Relaxed crystal structures

TaMoNi6 (Pmm2), relaxed in r2SCAN:
{"group": "Pmm2", "cell": {"a": 4.206, "b": 5.016, "c": 4.46}, "sites": [["Ta", "1a", 0, 0, 0], ["Mo", "1d", 0.5, 0.5, 0.3043], ["Ni", "1b", 0, 0.5, 0.9865], ["Ni", "1c", 0.5, 0, 0.3322], ["Ni", "2g", 0, 0.2552, 0.4933], ["Ni", "2h", 0.5, 0.2541, 0.8102]]}

TiTaNi6 (Pmm2), relaxed in r2SCAN:
{"group": "Pmm2", "cell": {"a": 4.133, "b": 5.058, "c": 4.491}, "sites": [["Ta", "1a", 0, 0, 0], ["Ti", "1d", 0.5, 0.5, 0.3037], ["Ni", "1b", 0, 0.5, 0.9692], ["Ni", "1c", 0.5, 0, 0.3416], ["Ni", "2g", 0, 0.2503, 0.4919], ["Ni", "2h", 0.5, 0.2551, 0.8129]]}

TiNi6Si (P4/mmm), relaxed in r2SCAN:
{"group": "P4/mmm", "cell": {"a": 4.972, "c": 3.523}, "sites": [["Ti", "1a", 0, 0, 0], ["Si", "1c", 0.5, 0.5, 0], ["Ni", "2f", 0, 0.5, 0], ["Ni", "4k", 0.2544, 0.2544, 0.5]]}

HfTiNi6 (P-6m2), relaxed in r2SCAN:
{"group": "P-6m2", "cell": {"a": 5.148, "c": 4.185}, "sites": [["Ti", "1c", "1/3", "2/3", 0], ["Hf", "1f", "2/3", "1/3", 0.5], ["Ni", "3j", 0.8433, 0.1567, 0], ["Ni", "3k", 0.1614, 0.8386, 0.5]]}

HfTiNi6 (P4/mmm), relaxed in r2SCAN:
{"group": "P4/mmm", "cell": {"a": 5.152, "c": 3.618}, "sites": [["Hf", "1a", 0, 0, 0], ["Ti", "1c", 0.5, 0.5, 0], ["Ni", "2f", 0, 0.5, 0], ["Ni", "4k", 0.2573, 0.2573, 0.5]]}

TiNi6Si (P4/mmm), relaxed in r2SCAN:
{"group": "P4/mmm", "cell": {"a": 3.535, "c": 6.97}, "sites": [["Ti", "1a", 0, 0, 0], ["Si", "1b", 0, 0, 0.5], ["Ni", "1c", 0.5, 0.5, 0], ["Ni", "1d", 0.5, 0.5, 0.5], ["Ni", "4i", 0, 0.5, 0.259]]}

HfTiNi6 (P4/mmm), relaxed in r2SCAN:
{"group": "P4/mmm", "cell": {"a": 3.64, "c": 7.248}, "sites": [["Hf", "1a", 0, 0, 0], ["Ti", "1b", 0, 0, 0.5], ["Ni", "1c", 0.5, 0.5, 0], ["Ni", "1d", 0.5, 0.5, 0.5], ["Ni", "4i", 0, 0.5, 0.2597]]}

HfNi6Si (P4/mmm), relaxed in r2SCAN:
{"group": "P4/mmm", "cell": {"a": 3.623, "c": 7.004}, "sites": [["Hf", "1a", 0, 0, 0], ["Si", "1b", 0, 0, 0.5], ["Ni", "1c", 0.5, 0.5, 0], ["Ni", "1d", 0.5, 0.5, 0.5], ["Ni", "4i", 0, 0.5, 0.2704]]}
